Relaxed structures from a DFT study of Hf on In's site in InGaZnO4 (P2/m)

They can include metastable forms and reference structures, such as a clean host or a free molecule. Learned potentials proposed many of the starting structures, and made any amorphous part.

A periodic cell (Ga24HfIn23O96Zn24, charge +1), relaxed in HSE06:
168
Lattice="-9.4983 3.2922 -8.6329 -2.0037 -9.8765 8.6329 -7.7547 6.5843 8.6329" pbc="T T T"
O -11.454 4.949 -5.464
O -8.593 3.301 -5.359
In -10.514 -0.019 -4.411
In -7.607 1.644 -4.403
In -10.51 3.303 -4.406
O -6.667 0.031 -3.305
O -9.557 1.642 -3.299
O -12.367 3.288 -3.311
O -9.568 -1.608 -3.18
Ga -9.575 1.644 -1.459
Zn -12.453 0.004 -1.324
Zn -6.705 0.011 -1.314
Zn -12.449 3.288 -1.328
Zn -6.708 3.278 -1.312
Zn -12.437 6.583 -1.329
Ga -9.546 -1.637 -1.238
Ga -3.811 1.641 -1.247
Ga -9.547 4.93 -1.243
Ga -15.304 8.234 -1.237
O -10.461 -3.277 -1.05
O -4.725 -0.002 -1.056
O -10.435 0.063 -0.957
O -10.434 3.228 -0.961
O -7.706 -1.64 -0.932
O -13.467 1.649 -0.934
O -13.452 4.936 -0.931
O -7.832 1.643 -0.829
O -9.536 -4.929 0.921
O -9.535 -1.653 0.927
O -3.8 -1.661 0.885
O -3.802 1.639 0.925
O -15.3 4.93 0.894
O -9.54 4.946 0.921
O -15.291 8.219 0.915
O -12.54 -3.29 1.036
O -6.78 -3.288 1.046
O -12.554 0.004 1.036
O -6.783 0 1.041
O -1.051 -0.009 1.028
O -12.552 3.293 1.043
O -6.789 3.291 1.037
O -12.537 6.581 1.038
Ga -7.695 -4.938 1.24
Ga -1.955 -1.662 1.207
Ga -13.456 -1.649 1.248
Ga -7.678 1.644 1.241
Ga -13.458 4.943 1.244
Zn -10.561 -6.58 1.281
Zn -10.562 -3.298 1.332
Zn -4.8 -3.309 1.332
Ga -7.694 -1.647 1.258
Zn -10.583 -0.026 1.265
Zn -4.801 -0.013 1.335
Ga -13.461 1.65 1.255
Zn -10.582 3.319 1.264
Zn -16.326 6.576 1.287
O -9.525 1.646 1.571
O -7.702 -4.948 3.192
O -13.45 -1.644 3.192
O -7.703 -1.636 3.207
O -1.97 -1.647 3.158
O -13.448 1.649 3.201
O -7.599 1.643 3.233
O -13.467 4.947 3.193
O -7.704 4.924 3.203
O -13.44 8.236 3.169
O -10.603 -3.307 3.321
O -4.845 -3.292 3.321
O -10.633 -0.043 3.305
O -4.838 -0.012 3.324
O -16.362 3.306 3.323
O -10.636 3.332 3.304
O -4.848 3.295 3.32
O -16.346 6.569 3.279
O -10.602 6.592 3.306
Hf -9.594 1.644 3.918
In -6.754 -6.586 4.328
In -9.629 -4.952 4.325
In -3.879 -4.942 4.326
In -12.504 -3.299 4.318
In -6.75 -3.303 4.31
In -9.629 -1.67 4.339
In -3.867 -1.653 4.333
In -15.374 -1.641 4.31
In -12.517 -0.008 4.345
In -3.868 1.645 4.319
In -15.388 1.651 4.314
In -12.522 3.304 4.338
In -15.387 4.948 4.335
In -9.632 4.959 4.33
In -12.509 6.591 4.312
In -6.719 -0.017 4.37
In -6.721 3.305 4.367
O -8.718 0.116 5.212
O -8.718 3.175 5.21
O -8.673 -6.616 5.329
O -2.904 -6.587 5.326
O -14.398 -3.291 5.317
O -8.646 -3.301 5.326
O -2.871 -3.293 5.325
O -14.412 0.008 5.323
O -11.418 1.647 5.331
O -14.412 3.295 5.326
O -5.808 -8.233 5.44
O -11.57 -4.979 5.447
O -5.809 -4.941 5.447
O -11.551 -1.659 5.433
O -17.311 1.65 5.442
O -11.556 4.95 5.43
O -5.804 -1.664 5.452
O -5.779 1.644 5.457
Zn -8.708 0.019 7.225
Zn -8.71 3.265 7.215
Zn -2.945 -6.582 7.314
Zn -8.695 -3.295 7.321
Zn -14.439 0.008 7.318
Ga -11.521 1.644 7.296
Zn -14.439 3.292 7.32
Zn -8.696 6.582 7.314
Ga -5.812 -4.945 7.395
Ga -11.547 -1.644 7.386
Ga -5.815 -1.649 7.405
Ga -5.804 1.641 7.402
Ga -17.305 1.657 7.389
Ga -11.561 4.933 7.382
O -12.445 0.019 7.51
O -6.74 -0.004 7.539
O -12.449 3.267 7.513
O -6.738 3.294 7.548
O -6.731 -6.592 7.585
O -12.458 -3.299 7.58
O -6.718 -3.297 7.605
O -18.216 0.008 7.599
O -3.971 -8.231 7.704
O -9.713 -4.948 7.697
O -3.966 -4.935 7.7
O -15.461 -1.646 7.7
O -9.698 -1.629 7.659
O -9.705 1.644 7.707
O -15.463 1.653 7.703
O -9.705 4.912 7.664
O -11.544 -1.631 9.527
O -5.798 -4.945 9.562
O -5.803 -1.632 9.559
O -11.554 1.644 9.553
O -8.807 -3.29 9.67
O -14.532 0.003 9.654
O -8.796 -0.004 9.679
O -8.801 3.282 9.69
Ga -3.959 -8.229 9.849
Ga -9.715 1.636 9.847
Ga -9.704 -4.938 9.888
Zn -6.819 -3.292 9.947
Ga -15.445 -1.646 9.85
Ga -9.704 -1.636 9.877
Zn -6.811 -6.589 9.967
Zn -12.562 -3.278 9.951
Zn -12.558 0.014 9.965
Zn -6.833 0.005 9.967
O -9.713 -1.647 11.822
O -9.719 1.627 11.812
O -6.859 -3.289 11.938
O -12.612 0 11.949
In -8.757 -3.284 12.94
In -11.635 -1.643 12.952
In -8.763 0.003 12.958
O -10.652 -3.296 13.958
O -7.809 -4.924 14.081

A periodic cell (Ga24HfIn23O96Zn24, charge +1), relaxed in DD-r2SCAN (24.7% exact exchange):
168
Lattice="-9.4467 3.2725 -8.5453 -1.9887 -9.8174 8.5453 -7.7065 6.545 8.5453" pbc="T T T"
O -11.389 4.921 -5.402
O -8.544 3.284 -5.301
In -10.453 -0.018 -4.36
In -7.564 1.635 -4.354
In -10.449 3.283 -4.354
O -6.63 0.033 -3.259
O -9.502 1.632 -3.256
O -12.294 3.268 -3.264
O -9.515 -1.596 -3.137
Ga -9.52 1.634 -1.43
Zn -12.377 0.004 -1.292
Zn -6.665 0.014 -1.284
Zn -12.373 3.269 -1.296
Zn -6.668 3.255 -1.281
Zn -12.363 6.543 -1.297
Ga -9.492 -1.626 -1.211
Ga -3.79 1.633 -1.219
Ga -9.494 4.899 -1.215
Ga -15.216 8.186 -1.21
O -10.4 -3.256 -1.027
O -4.698 0 -1.032
O -7.663 -1.628 -0.915
O -10.373 0.063 -0.936
O -13.388 1.639 -0.916
O -10.372 3.208 -0.939
O -13.374 4.906 -0.913
O -7.789 1.633 -0.812
O -9.479 -4.898 0.922
O -3.776 -1.65 0.885
O -9.477 -1.642 0.929
O -3.777 1.629 0.926
O -15.208 4.901 0.895
O -9.482 4.916 0.923
O -15.199 8.171 0.917
O -12.465 -3.27 1.031
O -6.739 -3.267 1.041
O -12.48 0.004 1.032
O -6.742 0 1.037
O -1.044 -0.007 1.024
O -12.478 3.274 1.038
O -6.748 3.271 1.033
O -12.463 6.541 1.034
Ga -7.648 -4.908 1.231
Ga -1.941 -1.65 1.197
Ga -13.375 -1.638 1.24
Ga -7.646 -1.636 1.248
Ga -13.38 1.64 1.247
Ga -7.631 1.634 1.235
Ga -13.376 4.913 1.236
Zn -10.5 -6.54 1.269
Zn -10.501 -3.277 1.32
Zn -4.772 -3.288 1.318
Zn -10.521 -0.025 1.258
Zn -4.774 -0.012 1.323
Zn -10.521 3.298 1.256
Zn -16.231 6.537 1.273
O -9.468 1.636 1.555
O -1.958 -1.637 3.13
O -13.358 8.188 3.143
O -7.655 -4.918 3.165
O -13.369 -1.633 3.167
O -7.656 -1.625 3.182
O -13.366 1.639 3.177
O -7.547 1.633 3.207
O -13.387 4.918 3.168
O -7.657 4.894 3.177
O -16.249 6.529 3.249
O -10.539 -3.288 3.294
O -4.814 -3.272 3.292
O -10.573 -0.048 3.278
O -4.807 -0.012 3.296
O -16.265 3.287 3.294
O -10.575 3.318 3.277
O -4.817 3.276 3.293
O -10.538 6.554 3.278
Hf -9.539 1.634 3.892
In -6.713 -6.546 4.294
In -9.57 -4.922 4.292
In -3.853 -4.912 4.292
In -12.429 -3.279 4.284
In -6.708 -3.283 4.275
In -9.571 -1.661 4.306
In -15.282 -1.631 4.276
In -3.841 -1.643 4.299
In -12.443 -0.009 4.314
In -6.677 -0.017 4.337
In -15.297 1.642 4.28
In -3.842 1.635 4.285
In -12.448 3.285 4.307
In -6.679 3.286 4.333
In -15.296 4.919 4.301
In -9.575 4.931 4.297
In -12.434 6.553 4.278
O -8.664 0.113 5.174
O -8.664 3.159 5.172
O -8.621 -6.578 5.287
O -2.884 -6.547 5.284
O -14.312 -3.271 5.277
O -8.592 -3.282 5.286
O -2.85 -3.274 5.284
O -14.328 0.009 5.283
O -11.349 1.638 5.292
O -14.328 3.276 5.286
O -5.771 -8.183 5.396
O -11.502 -4.95 5.404
O -5.773 -4.911 5.404
O -11.482 -1.651 5.393
O -5.767 -1.655 5.409
O -17.209 1.641 5.398
O -5.742 1.635 5.414
O -11.488 4.923 5.389
Zn -8.652 0.018 7.172
Ga -11.452 1.634 7.245
Zn -8.653 3.247 7.163
Zn -2.922 -6.542 7.257
Ga -5.775 -4.915 7.335
Zn -8.639 -3.277 7.264
Ga -11.479 -1.635 7.326
Ga -5.777 -1.639 7.345
Zn -14.351 0.009 7.262
Ga -17.202 1.649 7.328
Ga -5.767 1.631 7.342
Zn -14.351 3.274 7.264
Ga -11.493 4.905 7.322
Zn -8.64 6.545 7.256
O -12.369 0.018 7.448
O -12.374 3.249 7.45
O -6.689 -6.552 7.521
O -12.382 -3.281 7.517
O -6.674 -3.278 7.542
O -18.106 0.009 7.534
O -6.695 -0.004 7.476
O -6.694 3.275 7.484
O -3.945 -8.181 7.633
O -9.655 -4.919 7.627
O -3.94 -4.905 7.63
O -15.369 -1.636 7.63
O -9.639 -1.621 7.591
O -15.372 1.644 7.633
O -9.644 1.635 7.639
O -9.647 4.885 7.595
O -11.471 -1.621 9.44
O -5.758 -4.915 9.476
O -5.763 -1.622 9.473
O -11.481 1.635 9.459
O -8.752 -3.271 9.578
O -14.443 0.004 9.562
O -8.739 -0.004 9.583
O -8.746 3.264 9.595
Ga -9.651 1.627 9.75
Ga -3.93 -8.179 9.754
Ga -9.641 -4.909 9.791
Zn -6.775 -3.272 9.847
Ga -15.349 -1.635 9.754
Ga -9.64 -1.627 9.778
Zn -6.769 -6.549 9.867
Zn -12.486 -3.259 9.851
Zn -12.482 0.014 9.863
Zn -6.789 0.006 9.867
O -9.651 -1.636 11.707
O -9.658 1.616 11.695
O -6.813 -3.269 11.822
O -12.533 0.002 11.833
In -8.7 -3.264 12.817
In -11.561 -1.632 12.829
In -8.706 0.004 12.835
O -10.583 -3.275 13.829
O -7.757 -4.892 13.95

A periodic cell (Ga24HfIn23O96Zn24, charge +1), relaxed in r2SCAN:
168
Lattice="-9.5138 3.2959 -8.5977 -2.0024 -9.8877 8.5977 -7.7605 6.5918 8.5977" pbc="T T T"
O -11.47 4.957 -5.439
O -8.604 3.308 -5.34
In -10.528 -0.019 -4.389
In -7.618 1.647 -4.38
In -10.524 3.307 -4.382
O -6.677 0.034 -3.272
O -9.569 1.644 -3.278
O -12.381 3.293 -3.277
O -9.582 -1.607 -3.153
Ga -9.59 1.646 -1.438
Zn -12.466 0.005 -1.297
Zn -6.713 0.015 -1.289
Zn -12.461 3.292 -1.301
Zn -6.716 3.278 -1.286
Zn -12.45 6.59 -1.302
Ga -9.56 -1.637 -1.215
Ga -3.819 1.644 -1.223
Ga -9.561 4.935 -1.219
Ga -15.325 8.244 -1.213
O -10.478 -3.279 -1.028
O -4.736 -0.001 -1.034
O -7.714 -1.64 -0.916
O -10.451 0.066 -0.935
O -13.481 1.651 -0.918
O -10.45 3.229 -0.938
O -13.466 4.941 -0.915
O -7.844 1.645 -0.817
O -9.548 -4.933 0.925
O -9.548 -1.653 0.932
O -3.806 -1.663 0.888
O -3.807 1.64 0.929
O -15.319 4.935 0.899
O -9.553 4.95 0.926
O -15.31 8.229 0.92
O -12.548 -3.293 1.032
O -6.78 -3.29 1.043
O -12.562 0.004 1.032
O -6.784 0.002 1.036
O -1.046 -0.008 1.025
O -12.56 3.297 1.039
O -6.79 3.293 1.032
O -12.545 6.588 1.035
Ga -7.7 -4.943 1.234
Ga -1.953 -1.663 1.2
Ga -13.468 -1.65 1.244
Ga -7.684 1.646 1.24
Ga -13.469 4.948 1.241
Zn -10.573 -6.587 1.274
Zn -10.575 -3.3 1.325
Zn -4.805 -3.313 1.324
Ga -7.699 -1.647 1.25
Zn -10.595 -0.024 1.263
Zn -4.807 -0.013 1.329
Ga -13.473 1.652 1.251
Zn -10.594 3.32 1.262
Zn -16.346 6.584 1.278
O -9.536 1.648 1.57
O -1.973 -1.647 3.147
O -7.709 -4.953 3.182
O -13.462 -1.644 3.184
O -7.71 -1.635 3.197
O -7.605 1.645 3.225
O -13.46 1.65 3.194
O -7.712 4.927 3.193
O -13.481 4.951 3.185
O -13.451 8.247 3.159
O -10.612 -3.309 3.307
O -4.847 -3.296 3.306
O -10.646 -0.043 3.294
O -4.843 -0.012 3.311
O -16.38 3.311 3.308
O -10.648 3.335 3.293
O -4.853 3.299 3.307
O -16.362 6.575 3.262
O -10.611 6.598 3.291
Hf -9.605 1.646 3.905
In -6.76 -6.593 4.321
In -9.638 -4.956 4.319
In -3.881 -4.947 4.321
In -12.516 -3.302 4.31
In -6.755 -3.306 4.299
In -9.637 -1.67 4.333
In -3.869 -1.655 4.327
In -15.39 -1.643 4.301
In -12.529 -0.007 4.344
In -3.87 1.647 4.311
In -15.404 1.654 4.305
In -12.534 3.306 4.336
In -15.403 4.954 4.328
In -9.641 4.963 4.323
In -12.521 6.598 4.303
In -6.726 -0.017 4.366
In -6.728 3.309 4.362
O -8.73 0.122 5.208
O -8.73 3.172 5.205
O -8.682 -6.624 5.326
O -2.905 -6.595 5.325
O -14.414 -3.294 5.316
O -8.652 -3.304 5.325
O -2.869 -3.297 5.324
O -14.43 0.009 5.323
O -11.421 1.65 5.326
O -14.429 3.299 5.326
O -5.811 -8.242 5.432
O -11.582 -4.985 5.44
O -5.813 -4.946 5.441
O -11.561 -1.662 5.429
O -5.807 -1.668 5.446
O -17.33 1.652 5.434
O -11.567 4.957 5.424
O -5.783 1.646 5.451
Zn -8.714 0.019 7.213
Zn -8.716 3.269 7.202
Zn -2.943 -6.589 7.305
Zn -8.7 -3.3 7.312
Zn -14.452 0.009 7.31
Ga -11.532 1.646 7.29
Zn -14.452 3.297 7.312
Zn -8.701 6.591 7.304
Ga -5.817 -4.95 7.384
Ga -5.82 -1.65 7.395
Ga -11.56 -1.646 7.375
Ga -5.81 1.643 7.391
Ga -17.325 1.661 7.377
Ga -11.574 4.94 7.37
O -12.461 0.019 7.495
O -6.75 -0.004 7.525
O -12.466 3.271 7.498
O -6.748 3.298 7.534
O -6.741 -6.599 7.572
O -12.474 -3.304 7.568
O -6.727 -3.301 7.596
O -9.703 -1.631 7.642
O -18.239 0.009 7.587
O -9.711 4.918 7.644
O -3.97 -8.24 7.682
O -9.719 -4.954 7.677
O -3.965 -4.94 7.68
O -15.474 -1.648 7.679
O -9.708 1.647 7.689
O -15.477 1.656 7.683
O -5.801 -4.951 9.532
O -11.555 -1.632 9.496
O -5.806 -1.632 9.53
O -11.564 1.646 9.512
O -8.808 -3.294 9.632
O -14.538 0.004 9.614
O -8.795 -0.003 9.639
O -8.802 3.287 9.653
Ga -3.956 -8.238 9.81
Ga -9.708 -4.945 9.846
Ga -15.455 -1.647 9.811
Ga -9.707 -1.637 9.833
Ga -9.718 1.638 9.806
Zn -6.816 -6.597 9.926
Zn -12.573 -3.282 9.909
Zn -6.822 -3.296 9.904
Zn -12.569 0.015 9.922
Zn -6.838 0.006 9.925
O -9.719 -1.648 11.776
O -9.729 1.627 11.765
O -6.86 -3.292 11.887
O -12.621 0.002 11.899
In -8.761 -3.287 12.894
In -11.642 -1.644 12.907
In -8.767 0.004 12.914
O -10.657 -3.299 13.921
O -7.811 -4.927 14.039
